Relaxed structures from a DFT study of Mo on Ga's site in GaN (P63mc)

They can include metastable forms and reference structures, such as a clean host or a free molecule. Learned potentials proposed many of the starting structures, and made any amorphous part.

A periodic cell (Ga149MoN150, charge +3), relaxed in HSE06:
300
Lattice="15.9242 0 0 -7.9621 13.7908 0 0 0 15.534" pbc="T T T"
Ga 3.274 1.881 0.027
Ga 12.649 1.881 0.027
Ga 4.805 4.613 0
Ga 11.118 4.613 0
Ga -1.675 4.653 0.027
Ga 1.674 4.653 0.027
Ga -0.001 7.369 0.004
Ga 7.962 10.081 0
Ga -6.362 12.772 0.027
Ga 6.361 12.772 0.027
Ga -3.173 12.864 0.004
Ga 3.172 12.864 0.004
N -0.001 1.839 1.824
N 6.369 1.84 1.947
N 9.554 1.84 1.947
N 4.775 4.596 1.949
N 7.962 4.597 1.947
N 11.148 4.596 1.949
N -3.187 7.354 1.947
N 3.186 7.354 1.947
N 6.369 7.355 1.947
N 9.554 7.355 1.947
N -4.779 10.112 1.947
N -1.594 10.113 1.949
N 1.593 10.113 1.949
N 4.778 10.112 1.947
N 7.962 10.115 1.949
N -0.001 12.872 1.949
N 3.187 1.842 1.952
N 12.736 1.842 1.952
N -1.597 4.597 1.952
N 1.596 4.597 1.952
N -0.001 7.353 1.952
N -6.372 12.867 1.952
N -3.187 12.872 1.952
N 3.186 12.872 1.952
N 6.371 12.867 1.952
Ga 1.679 0.869 2.625
Ga 4.805 0.91 2.602
Ga 7.962 0.916 2.591
Ga 11.118 0.91 2.602
Ga 14.244 0.869 2.625
Ga 3.202 3.688 2.613
Ga 6.375 3.679 2.592
Ga 9.548 3.679 2.592
Ga 12.721 3.688 2.613
Ga -0.001 3.778 2.625
Ga 4.782 6.44 2.592
Ga 7.962 6.436 2.589
Ga 11.142 6.44 2.592
Ga -1.599 6.464 2.602
Ga 1.598 6.464 2.602
Ga -3.183 9.195 2.591
Ga -0.001 9.201 2.591
Ga 3.182 9.195 2.591
Ga 6.368 9.187 2.592
Ga 9.555 9.187 2.592
Ga -4.756 11.932 2.602
Ga -1.586 11.948 2.591
Ga 1.585 11.948 2.591
Ga 4.755 11.932 2.602
Ga 7.962 11.931 2.613
N 1.586 0.923 4.534
N 4.774 0.92 4.543
N 7.962 0.919 4.539
N 11.149 0.92 4.543
N 14.337 0.923 4.534
N -0.001 3.67 4.534
N 3.183 3.677 4.547
N 6.368 3.677 4.539
N 9.555 3.677 4.539
N 12.74 3.677 4.547
N -1.592 6.433 4.543
N 1.591 6.433 4.543
N 4.776 6.435 4.539
N 7.962 6.436 4.538
N 11.147 6.435 4.539
N -3.185 9.194 4.539
N -0.001 9.193 4.539
N 3.184 9.194 4.539
N 6.369 9.195 4.539
N 9.554 9.195 4.539
N -4.779 11.954 4.543
N -1.594 11.952 4.539
N 1.592 11.952 4.539
N 4.778 11.954 4.543
N 7.962 11.953 4.547
Ga -0.001 1.839 5.192
Ga 3.196 1.843 5.191
Ga 6.374 1.841 5.182
Ga 9.549 1.841 5.182
Ga 12.727 1.843 5.191
Ga -1.603 4.604 5.191
Ga 1.602 4.604 5.191
Ga 4.786 4.602 5.184
Ga 7.962 4.599 5.178
Ga 11.137 4.602 5.184
Ga -3.19 7.358 5.182
Ga -0.001 7.361 5.184
Ga 3.189 7.358 5.182
Ga 6.371 7.354 5.178
Ga 9.552 7.354 5.178
Ga -4.777 10.108 5.182
Ga -1.593 10.113 5.179
Ga 1.592 10.113 5.179
Ga 4.776 10.108 5.182
Ga 7.962 10.103 5.184
Ga -6.369 12.859 5.191
Ga -3.18 12.868 5.184
Ga -0.001 12.871 5.179
Ga 3.179 12.868 5.184
Ga 6.368 12.859 5.191
N -0.001 1.839 7.136
N 3.183 1.838 7.135
N 6.369 1.839 7.13
N 9.554 1.839 7.13
N 12.741 1.838 7.135
N -1.591 4.596 7.135
N 1.59 4.596 7.135
N 4.777 4.597 7.132
N 7.962 4.597 7.128
N 11.147 4.597 7.132
N -3.185 7.354 7.13
N -0.001 7.354 7.132
N 3.184 7.355 7.13
N 6.369 7.355 7.128
N 9.554 7.355 7.128
N -4.778 10.113 7.13
N -1.593 10.113 7.129
N 1.592 10.113 7.129
N 4.777 10.113 7.13
N 7.962 10.113 7.132
N -6.37 12.873 7.135
N -3.186 12.871 7.132
N -0.001 12.872 7.129
N 3.185 12.871 7.132
N 6.369 12.873 7.135
Ga 1.596 0.917 7.769
Ga 4.783 0.917 7.766
Ga 7.962 0.918 7.765
Ga 11.14 0.917 7.766
Ga 14.327 0.917 7.769
Ga -0.001 3.683 7.769
Ga 3.189 3.68 7.766
Ga 6.372 3.678 7.765
Ga 9.551 3.678 7.765
Ga 12.734 3.68 7.766
Ga -1.594 6.442 7.766
Ga 1.593 6.442 7.766
Ga 4.779 6.438 7.765
Ga 7.962 6.436 7.764
Ga 11.144 6.438 7.765
Ga -3.184 9.195 7.765
Ga -0.001 9.197 7.764
Ga 3.183 9.195 7.765
Ga 6.368 9.191 7.765
Ga 9.555 9.191 7.765
Ga -4.772 11.948 7.766
Ga 4.771 11.948 7.766
Ga 7.962 11.946 7.766
Ga -1.59 11.95 7.764
Ga 1.589 11.95 7.764
N 1.595 0.918 9.732
N 4.778 0.919 9.721
N 7.962 0.918 9.718
N 11.145 0.919 9.721
N 14.328 0.918 9.732
N -0.001 3.681 9.732
N 3.186 3.678 9.724
N 6.37 3.677 9.718
N 9.553 3.677 9.718
N 12.737 3.678 9.724
N -1.593 6.437 9.721
N 1.592 6.437 9.721
N 4.777 6.436 9.718
N 7.962 6.436 9.717
N 11.146 6.436 9.718
N -3.185 9.194 9.718
N -0.001 9.194 9.717
N 3.184 9.194 9.718
N 6.369 9.193 9.718
N 9.555 9.193 9.718
N 7.962 11.95 9.724
N -4.777 11.951 9.721
N -1.593 11.952 9.717
N 1.591 11.952 9.717
N 4.775 11.951 9.721
Ga -0.001 1.839 10.317
Ga 3.198 1.842 10.338
Ga 6.374 1.84 10.349
Ga 9.549 1.84 10.349
Ga 12.725 1.842 10.338
Ga -1.603 4.607 10.338
Ga 1.602 4.607 10.338
Ga 4.785 4.602 10.348
Ga 7.962 4.599 10.349
Ga 11.138 4.602 10.348
Ga -3.19 7.359 10.349
Ga -0.001 7.361 10.348
Ga 3.188 7.359 10.349
Ga 6.371 7.354 10.349
Ga 9.552 7.354 10.349
Ga -4.777 10.108 10.349
Ga -1.592 10.114 10.349
Ga 1.591 10.114 10.349
Ga 4.775 10.108 10.349
Ga 7.962 10.103 10.348
Ga -6.367 12.857 10.338
Ga -3.18 12.868 10.348
Ga -0.001 12.87 10.349
Ga 3.179 12.868 10.348
Ga 6.365 12.857 10.338
N -0.001 1.839 12.319
N 3.188 1.841 12.317
N 6.369 1.839 12.306
N 9.554 1.839 12.306
N 12.735 1.841 12.317
N -1.597 4.598 12.317
N 1.596 4.598 12.317
N 4.778 4.597 12.307
N 7.962 4.597 12.305
N 11.145 4.597 12.307
N -3.186 7.354 12.306
N -0.001 7.355 12.307
N 3.185 7.354 12.306
N 6.37 7.355 12.305
N 9.553 7.355 12.305
N -4.779 10.113 12.306
N -1.593 10.113 12.305
N 1.592 10.113 12.305
N 4.777 10.113 12.306
N 7.962 10.112 12.307
N -6.371 12.867 12.317
N -3.185 12.871 12.307
N -0.001 12.871 12.305
N 3.184 12.871 12.307
N 6.37 12.867 12.317
Ga 1.609 0.909 12.833
Ga 14.314 0.909 12.833
Ga -0.001 3.697 12.833
Ga 4.793 0.912 12.931
Ga 7.962 0.916 12.934
Ga 11.13 0.912 12.931
Ga 3.199 3.686 12.931
Ga 6.375 3.678 12.936
Ga 9.548 3.678 12.936
Ga 12.724 3.686 12.931
Ga 4.78 6.44 12.936
Ga 7.962 6.436 12.938
Ga 11.143 6.44 12.936
Ga -1.595 6.453 12.931
Ga 1.593 6.453 12.931
Ga -3.183 9.195 12.934
Ga -0.001 9.2 12.937
Ga 3.182 9.195 12.934
Ga 6.367 9.188 12.936
Ga 9.556 9.188 12.936
Ga -4.763 11.942 12.931
Ga -1.588 11.949 12.937
Ga 1.587 11.949 12.937
Ga 4.762 11.942 12.931
Ga 7.962 11.934 12.931
N 4.772 0.914 14.892
N 7.962 0.915 14.89
N 11.151 0.914 14.892
N 1.529 0.955 14.928
N 14.394 0.955 14.927
N -0.001 3.605 14.928
N 3.186 3.678 14.894
N 6.37 3.674 14.893
N 9.554 3.674 14.893
N 12.737 3.678 14.894
N -1.586 6.434 14.892
N 1.585 6.434 14.892
N 4.774 6.437 14.893
N 7.962 6.436 14.893
N 11.149 6.437 14.893
N -3.181 9.196 14.89
N -0.001 9.193 14.893
N 3.18 9.196 14.89
N 6.366 9.195 14.893
N 9.557 9.195 14.893
N 7.962 11.95 14.894
N -4.776 11.958 14.892
N -1.594 11.952 14.893
N 1.593 11.952 14.893
N 4.775 11.958 14.892
Mo -0.001 1.839 15.508
Ga 6.385 1.841 15.531
Ga 9.538 1.841 15.531
Ga 7.962 4.6 15.531
Ga -3.195 7.367 15.531
Ga 3.194 7.367 15.531
Ga 6.372 7.353 15.531
Ga 9.551 7.353 15.531
Ga -4.772 10.098 15.531
Ga -1.59 10.115 15.532
Ga 1.589 10.115 15.532
Ga 4.771 10.098 15.531
Ga -0.001 12.868 15.532

A periodic cell (Ga149MoN150, charge +2, net moment 1 μB), relaxed in HSE06:
300
Lattice="15.9242 0 0 -7.9621 13.7908 0 0 0 15.534" pbc="T T T"
Ga 3.244 1.861 0.014
Ga 12.678 1.861 0.014
Ga -1.656 4.648 0.021
Ga 1.655 4.648 0.021
Ga 4.795 4.605 0
Ga 11.128 4.605 0
Ga -3.195 7.367 0
Ga -0.001 7.369 0.005
Ga 3.193 7.367 0
Ga -4.775 10.101 -0.001
Ga -1.592 10.115 -0.002
Ga 1.59 10.115 -0.002
Ga 4.773 10.101 -0.001
Ga 7.962 10.089 0.001
Ga -6.362 12.798 0.022
Ga 6.361 12.798 0.022
Ga -3.178 12.863 0.002
Ga 3.177 12.863 0.002
N -0.001 1.847 1.878
N 3.185 1.841 1.947
N 6.369 1.839 1.948
N 9.554 1.839 1.948
N 12.738 1.841 1.947
N 4.776 4.596 1.949
N 7.962 4.596 1.948
N 11.147 4.596 1.949
N -3.188 7.357 1.95
N 3.187 7.357 1.95
N 6.369 7.354 1.949
N 9.554 7.354 1.949
N -4.78 10.114 1.95
N -1.594 10.113 1.95
N 1.593 10.113 1.95
N 4.779 10.114 1.95
N -0.001 12.872 1.949
N -1.598 4.602 1.955
N 1.597 4.602 1.955
N -0.001 7.355 1.953
N 7.961 10.114 1.951
N -6.373 12.872 1.957
N -3.187 12.872 1.951
N 3.186 12.872 1.951
N 6.371 12.872 1.957
Ga 1.638 0.9 2.607
Ga 4.792 0.913 2.596
Ga 7.961 0.917 2.589
Ga 11.131 0.913 2.596
Ga 14.285 0.9 2.607
Ga -0.001 3.745 2.613
Ga 3.197 3.684 2.604
Ga 6.373 3.678 2.59
Ga 9.55 3.678 2.59
Ga 12.726 3.684 2.604
Ga 4.78 6.438 2.591
Ga 7.962 6.435 2.589
Ga 11.143 6.438 2.591
Ga -1.598 6.458 2.6
Ga 1.597 6.458 2.6
Ga -3.185 9.197 2.591
Ga -0.001 9.2 2.591
Ga 3.184 9.197 2.591
Ga 6.369 9.19 2.591
Ga 9.554 9.19 2.591
Ga -4.767 11.942 2.598
Ga 4.765 11.942 2.598
Ga 7.962 11.939 2.606
Ga -1.589 11.95 2.59
Ga 1.588 11.95 2.59
N 1.587 0.923 4.535
N 4.774 0.92 4.541
N 7.961 0.92 4.539
N 11.149 0.92 4.541
N 14.336 0.923 4.535
N -0.001 3.673 4.536
N 3.183 3.677 4.545
N 6.369 3.677 4.539
N 9.555 3.677 4.539
N 12.74 3.677 4.545
N -1.592 6.435 4.544
N 1.591 6.435 4.544
N 4.776 6.435 4.54
N 7.961 6.435 4.539
N 11.147 6.435 4.54
N -3.186 9.194 4.54
N -0.001 9.194 4.541
N 3.185 9.194 4.54
N 6.369 9.194 4.54
N 9.554 9.194 4.54
N -4.779 11.954 4.543
N -1.594 11.953 4.54
N 1.592 11.953 4.54
N 4.778 11.954 4.543
N 7.962 11.953 4.547
Ga -0.001 1.839 5.189
Ga 3.19 1.841 5.186
Ga 6.372 1.84 5.179
Ga 9.551 1.84 5.179
Ga 12.733 1.841 5.186
Ga -1.6 4.602 5.187
Ga 1.598 4.602 5.187
Ga 4.782 4.6 5.181
Ga 7.962 4.598 5.177
Ga 11.141 4.6 5.181
Ga -3.189 7.358 5.181
Ga -0.001 7.36 5.183
Ga 3.188 7.358 5.181
Ga 6.37 7.354 5.178
Ga 9.553 7.354 5.178
Ga -4.778 10.11 5.18
Ga -1.593 10.114 5.178
Ga 1.592 10.114 5.178
Ga 4.777 10.11 5.18
Ga 7.961 10.107 5.181
Ga -6.369 12.866 5.185
Ga -3.183 12.87 5.181
Ga -0.001 12.871 5.178
Ga 3.181 12.87 5.181
Ga 6.368 12.866 5.185
N -0.001 1.84 7.136
N 3.182 1.838 7.134
N 6.369 1.839 7.129
N 9.554 1.839 7.129
N 12.741 1.838 7.134
N -1.591 4.596 7.134
N 1.59 4.596 7.134
N 4.776 4.597 7.131
N 7.962 4.597 7.129
N 11.147 4.597 7.131
N -3.186 7.355 7.131
N -0.001 7.355 7.133
N 3.184 7.355 7.131
N 6.369 7.355 7.129
N 9.554 7.355 7.129
N -4.778 10.113 7.13
N -1.593 10.113 7.129
N 1.592 10.113 7.129
N 4.777 10.113 7.13
N 7.962 10.113 7.131
N -6.371 12.874 7.133
N -3.186 12.872 7.13
N -0.001 12.872 7.129
N 3.184 12.872 7.13
N 6.369 12.874 7.133
Ga 1.594 0.918 7.77
Ga 4.781 0.918 7.764
Ga 7.962 0.918 7.764
Ga 11.142 0.918 7.764
Ga 14.329 0.918 7.77
Ga -0.001 3.681 7.77
Ga 3.188 3.68 7.765
Ga 6.371 3.678 7.764
Ga 9.552 3.678 7.764
Ga 12.735 3.68 7.765
Ga -1.594 6.44 7.766
Ga 1.593 6.44 7.766
Ga 4.778 6.437 7.765
Ga 7.961 6.435 7.764
Ga 11.145 6.437 7.765
Ga -3.185 9.195 7.765
Ga -0.001 9.197 7.765
Ga 3.184 9.195 7.765
Ga 6.369 9.192 7.765
Ga 9.554 9.192 7.765
Ga -4.775 11.949 7.764
Ga 4.773 11.949 7.764
Ga 7.961 11.948 7.764
Ga -1.591 11.951 7.764
Ga 1.59 11.951 7.764
N 1.592 0.919 9.731
N 4.778 0.919 9.719
N 7.962 0.919 9.717
N 11.145 0.919 9.719
N 14.331 0.919 9.731
N -0.001 3.679 9.732
N 3.185 3.679 9.722
N 6.369 3.677 9.718
N 9.554 3.677 9.718
N 12.738 3.679 9.722
N -1.593 6.437 9.721
N 1.592 6.437 9.721
N 4.777 6.436 9.719
N 7.962 6.435 9.717
N 11.146 6.436 9.719
N -3.185 9.194 9.718
N -0.001 9.194 9.718
N 3.184 9.194 9.718
N 6.369 9.193 9.718
N 9.554 9.193 9.718
N 7.962 11.95 9.72
N -4.777 11.951 9.719
N -1.593 11.952 9.717
N 1.592 11.952 9.717
N 4.776 11.951 9.719
Ga -0.001 1.839 10.337
Ga 3.195 1.842 10.342
Ga 6.373 1.839 10.349
Ga 9.55 1.839 10.349
Ga 12.728 1.842 10.342
Ga -1.601 4.605 10.345
Ga 1.599 4.605 10.345
Ga 4.783 4.6 10.35
Ga 11.14 4.6 10.35
Ga -4.777 10.109 10.35
Ga 4.776 10.109 10.35
Ga -6.368 12.86 10.343
Ga -3.182 12.869 10.349
Ga 3.181 12.869 10.349
Ga 6.367 12.86 10.343
Ga 7.962 4.598 10.35
Ga -3.189 7.358 10.35
Ga -0.001 7.36 10.351
Ga 3.188 7.358 10.35
Ga 6.371 7.354 10.351
Ga 9.552 7.354 10.351
Ga -1.593 10.114 10.351
Ga 1.592 10.114 10.351
Ga 7.962 10.106 10.35
Ga -0.001 12.87 10.35
N -0.001 1.842 12.333
N 3.19 1.842 12.309
N 6.37 1.839 12.306
N 9.553 1.839 12.306
N 12.733 1.842 12.309
N -1.596 4.601 12.317
N 1.595 4.601 12.317
N 4.777 4.597 12.307
N 7.962 4.596 12.305
N 11.146 4.597 12.307
N -3.187 7.355 12.307
N -0.001 7.356 12.308
N 3.186 7.355 12.307
N 6.37 7.354 12.306
N 9.553 7.354 12.306
N -4.779 10.111 12.306
N -1.593 10.113 12.306
N 1.592 10.113 12.306
N 4.778 10.111 12.306
N 7.962 10.111 12.307
N -6.37 12.865 12.31
N -3.186 12.87 12.306
N -0.001 12.871 12.305
N 3.185 12.87 12.306
N 6.369 12.865 12.31
Ga 1.614 0.907 12.869
Ga 4.789 0.913 12.932
Ga 7.962 0.916 12.936
Ga 11.134 0.913 12.932
Ga 14.309 0.907 12.87
Ga -0.001 3.702 12.869
Ga 3.196 3.682 12.935
Ga 6.373 3.677 12.938
Ga 9.55 3.677 12.938
Ga 12.727 3.682 12.935
Ga 4.78 6.438 12.939
Ga 7.962 6.435 12.94
Ga 11.144 6.438 12.939
Ga -1.595 6.452 12.937
Ga 1.594 6.452 12.937
Ga -3.184 9.195 12.937
Ga -0.001 9.199 12.939
Ga 3.183 9.195 12.937
Ga 6.368 9.189 12.939
Ga 9.555 9.189 12.939
Ga -4.769 11.943 12.935
Ga -1.59 11.95 12.939
Ga 1.589 11.95 12.939
Ga 4.767 11.943 12.935
Ga 7.962 11.939 12.937
N 1.556 0.906 14.893
N 4.772 0.913 14.891
N 7.962 0.916 14.892
N 11.151 0.913 14.891
N 14.367 0.906 14.894
N -0.001 3.677 14.941
N 3.184 3.674 14.895
N 6.369 3.673 14.893
N 9.554 3.673 14.893
N 12.739 3.674 14.895
N -1.591 6.443 14.895
N 1.59 6.443 14.895
N 4.774 6.435 14.895
N 7.962 6.433 14.894
N 11.149 6.435 14.895
N -3.183 9.196 14.893
N -0.001 9.196 14.894
N 3.182 9.196 14.893
N 6.367 9.191 14.894
N 9.556 9.191 14.894
N 7.962 11.944 14.898
N -4.775 11.95 14.893
N -1.593 11.952 14.894
N 1.592 11.952 14.894
N 4.774 11.95 14.893
Ga 6.379 1.839 15.531
Ga 9.544 1.839 15.531
Mo -0.001 1.854 15.481
Ga 7.962 4.597 15.531
Ga 6.371 7.351 15.532
Ga 9.552 7.351 15.532
Ga -0.001 12.868 15.532

A periodic cell (Ga149MoN150, charge +1, net moment 2 μB), relaxed in HSE06:
300
Lattice="15.9242 0 0 -7.9621 13.7908 0 0 0 15.534" pbc="T T T"
Ga 3.236 1.849 0.012
Ga 6.38 1.84 0
Ga 9.543 1.84 0
Ga 12.687 1.849 0.012
Ga -1.628 4.636 0.012
Ga 1.626 4.636 0.012
Ga 4.787 4.603 0
Ga 11.136 4.603 0
Ga -3.192 7.363 0
Ga -0.001 7.364 0.001
Ga 3.191 7.363 0
Ga -4.774 10.103 0
Ga -1.592 10.114 -0.002
Ga 4.772 10.103 0
Ga 7.961 10.102 0
Ga -6.353 12.821 0.012
Ga 6.352 12.821 0.012
Ga -3.177 12.867 0.001
Ga 3.176 12.867 0.001
N -0.001 1.838 1.934
N 3.187 1.839 1.954
N 6.37 1.839 1.951
N 9.553 1.839 1.951
N 12.735 1.839 1.954
N -1.595 4.599 1.954
N 1.594 4.599 1.954
N 4.776 4.597 1.951
N 7.961 4.597 1.95
N 11.146 4.597 1.951
N -3.186 7.355 1.951
N -0.001 7.355 1.952
N 3.185 7.355 1.951
N 6.369 7.355 1.95
N 9.554 7.355 1.95
N -4.778 10.112 1.951
N -1.593 10.113 1.951
N 1.592 10.113 1.951
N 4.777 10.112 1.951
N 7.961 10.113 1.951
N -6.369 12.868 1.954
N -3.186 12.871 1.952
N -0.001 12.872 1.951
N 3.184 12.871 1.952
N 6.368 12.868 1.954
Ga 1.611 0.908 2.6
Ga 4.786 0.916 2.595
Ga 7.961 0.918 2.59
Ga 11.137 0.916 2.595
Ga 14.312 0.908 2.6
Ga -0.001 3.7 2.6
Ga 3.19 3.681 2.597
Ga 6.371 3.678 2.589
Ga 9.552 3.678 2.589
Ga 12.733 3.681 2.597
Ga -1.595 6.445 2.595
Ga 1.593 6.445 2.595
Ga 4.778 6.437 2.589
Ga 7.961 6.436 2.588
Ga 11.145 6.437 2.589
Ga -3.184 9.194 2.59
Ga -0.001 9.196 2.589
Ga 3.183 9.194 2.59
Ga 6.369 9.191 2.589
Ga 9.554 9.191 2.589
Ga -4.771 11.946 2.595
Ga 4.769 11.946 2.595
Ga 7.961 11.945 2.597
Ga -1.591 11.951 2.589
Ga 1.589 11.951 2.589
N 1.59 0.92 4.542
N 4.776 0.919 4.543
N 7.961 0.919 4.541
N 11.147 0.919 4.543
N 14.333 0.92 4.542
N -0.001 3.676 4.542
N 3.184 3.677 4.545
N 6.369 3.677 4.541
N 9.554 3.677 4.541
N 12.739 3.677 4.545
N -1.593 6.435 4.543
N 1.591 6.435 4.543
N 4.777 6.435 4.541
N 7.961 6.436 4.54
N 11.146 6.435 4.541
N -3.185 9.194 4.541
N -0.001 9.194 4.54
N 3.184 9.194 4.541
N 6.369 9.194 4.541
N 9.554 9.194 4.541
N -4.778 11.952 4.543
N -1.593 11.952 4.54
N 1.592 11.952 4.54
N 4.777 11.952 4.543
N 7.961 11.953 4.545
Ga -0.001 1.839 5.184
Ga 3.187 1.839 5.183
Ga 6.371 1.84 5.178
Ga 9.552 1.84 5.178
Ga 12.736 1.839 5.183
Ga -1.595 4.599 5.183
Ga 1.594 4.599 5.183
Ga 4.779 4.598 5.178
Ga 7.961 4.598 5.177
Ga 11.144 4.598 5.178
Ga -3.187 7.356 5.178
Ga -0.001 7.357 5.179
Ga 3.186 7.356 5.178
Ga 6.37 7.355 5.177
Ga 9.553 7.354 5.177
Ga -4.778 10.111 5.178
Ga -1.593 10.113 5.177
Ga 1.592 10.113 5.177
Ga 4.777 10.111 5.178
Ga 7.961 10.11 5.178
Ga -6.37 12.868 5.183
Ga -3.183 12.87 5.179
Ga -0.001 12.871 5.177
Ga 3.182 12.87 5.179
Ga 6.368 12.868 5.183
N -0.001 1.839 7.135
N 3.183 1.838 7.134
N 6.369 1.839 7.13
N 9.554 1.839 7.13
N 12.74 1.838 7.134
N -1.592 4.596 7.134
N 1.59 4.596 7.134
N 4.777 4.597 7.13
N 7.961 4.597 7.129
N 11.146 4.597 7.13
N -3.186 7.355 7.13
N -0.001 7.355 7.13
N 3.185 7.355 7.13
N 6.369 7.355 7.129
N 9.554 7.355 7.129
N -4.778 10.113 7.13
N -1.593 10.113 7.129
N 1.592 10.113 7.129
N 4.777 10.113 7.13
N 7.961 10.113 7.13
N -6.37 12.873 7.134
N -3.185 12.871 7.13
N -0.001 12.871 7.129
N 3.184 12.871 7.13
N 6.369 12.873 7.134
Ga 1.592 0.919 7.771
Ga 4.779 0.918 7.764
Ga 7.961 0.919 7.764
Ga 11.144 0.918 7.764
Ga 14.331 0.919 7.771
Ga -0.001 3.678 7.771
Ga 3.187 3.679 7.764
Ga 6.37 3.678 7.765
Ga 9.553 3.678 7.765
Ga 12.736 3.679 7.764
Ga -1.593 6.438 7.764
Ga 1.592 6.438 7.764
Ga 4.778 6.436 7.765
Ga 7.961 6.436 7.764
Ga 11.145 6.436 7.765
Ga -3.185 9.194 7.764
Ga -0.001 9.195 7.765
Ga 3.184 9.194 7.764
Ga 6.369 9.192 7.765
Ga 9.554 9.192 7.765
Ga 7.961 11.949 7.764
Ga -4.776 11.95 7.764
Ga -1.592 11.951 7.765
Ga 1.591 11.951 7.765
Ga 4.774 11.95 7.764
N 1.591 0.92 9.731
N 4.778 0.918 9.718
N 7.961 0.919 9.717
N 11.144 0.918 9.718
N 14.332 0.92 9.731
N -0.001 3.676 9.731
N 3.186 3.679 9.718
N 6.369 3.678 9.718
N 9.553 3.678 9.718
N 12.737 3.679 9.718
N -1.593 6.438 9.718
N 1.592 6.438 9.718
N 4.777 6.436 9.718
N 7.961 6.436 9.718
N 11.146 6.436 9.718
N -3.185 9.194 9.717
N -0.001 9.194 9.718
N 3.184 9.194 9.717
N 6.369 9.193 9.718
N 9.554 9.193 9.718
N 7.961 11.949 9.718
N -4.776 11.951 9.718
N -1.593 11.952 9.718
N 1.591 11.952 9.718
N 4.775 11.951 9.718
Ga 3.192 1.841 10.346
Ga 12.731 1.841 10.346
Ga -1.6 4.602 10.346
Ga 1.598 4.602 10.346
Ga -6.369 12.863 10.346
Ga 6.367 12.863 10.346
Ga -0.001 1.839 10.358
Ga 6.372 1.839 10.351
Ga 9.551 1.839 10.351
Ga 4.78 4.599 10.352
Ga 7.961 4.598 10.352
Ga 11.143 4.599 10.352
Ga -3.188 7.357 10.351
Ga -0.001 7.358 10.351
Ga 3.186 7.357 10.351
Ga 6.37 7.354 10.352
Ga 9.553 7.354 10.352
Ga -4.777 10.11 10.351
Ga -1.593 10.113 10.352
Ga 1.592 10.113 10.352
Ga 4.776 10.11 10.351
Ga 7.961 10.109 10.352
Ga -3.183 12.87 10.351
Ga -0.001 12.871 10.352
Ga 3.182 12.87 10.351
N 3.194 1.842 12.305
N 6.371 1.84 12.305
N 9.551 1.84 12.305
N 12.729 1.842 12.305
N -1.601 4.603 12.305
N 1.6 4.603 12.305
N 4.778 4.597 12.308
N 7.961 4.597 12.306
N 11.145 4.597 12.308
N -3.188 7.356 12.305
N -0.001 7.356 12.307
N 3.187 7.356 12.305
N 6.37 7.355 12.306
N 9.553 7.355 12.306
N -4.778 10.11 12.305
N -1.593 10.113 12.306
N 1.592 10.113 12.306
N 4.777 10.11 12.305
N 7.961 10.112 12.308
N -6.369 12.861 12.305
N -3.185 12.871 12.307
N -0.001 12.871 12.306
N 3.183 12.871 12.307
N 6.367 12.861 12.305
N -0.001 1.839 12.35
Ga 1.621 0.902 12.9
Ga 4.788 0.917 12.938
Ga 7.961 0.918 12.94
Ga 11.135 0.917 12.938
Ga 14.302 0.902 12.9
Ga -0.001 3.711 12.9
Ga 3.191 3.681 12.94
Ga 6.372 3.678 12.941
Ga 9.551 3.678 12.941
Ga 12.732 3.681 12.94
Ga -1.596 6.446 12.938
Ga 1.595 6.446 12.938
Ga 4.778 6.437 12.941
Ga 7.961 6.436 12.941
Ga 11.144 6.437 12.941
Ga -3.185 9.194 12.94
Ga -0.001 9.197 12.941
Ga 3.183 9.194 12.94
Ga 6.368 9.191 12.941
Ga 9.555 9.191 12.941
Ga -4.77 11.944 12.938
Ga 4.769 11.943 12.938
Ga 7.961 11.945 12.94
Ga -1.591 11.95 12.941
Ga 1.589 11.95 12.941
N 1.636 0.894 14.887
N 4.789 0.915 14.893
N 7.961 0.917 14.894
N 11.134 0.915 14.893
N 14.287 0.894 14.887
N -0.001 3.728 14.886
N 3.184 3.677 14.898
N 6.37 3.677 14.895
N 9.553 3.677 14.895
N 12.739 3.677 14.898
N -1.596 6.448 14.893
N 1.594 6.448 14.893
N 4.776 6.437 14.895
N 7.961 6.436 14.895
N 11.147 6.437 14.895
N -3.183 9.195 14.894
N -0.001 9.196 14.895
N 3.182 9.195 14.894
N 6.368 9.193 14.895
N 9.555 9.193 14.895
N -4.768 11.943 14.893
N 4.767 11.943 14.893
N -1.591 11.951 14.895
N 1.59 11.951 14.895
N 7.961 11.952 14.898
Mo -0.001 1.839 15.45
Ga 7.961 4.599 15.532
Ga 6.371 7.354 15.532
Ga 9.552 7.354 15.532
Ga 1.59 10.114 15.532
Ga -0.001 12.87 15.532
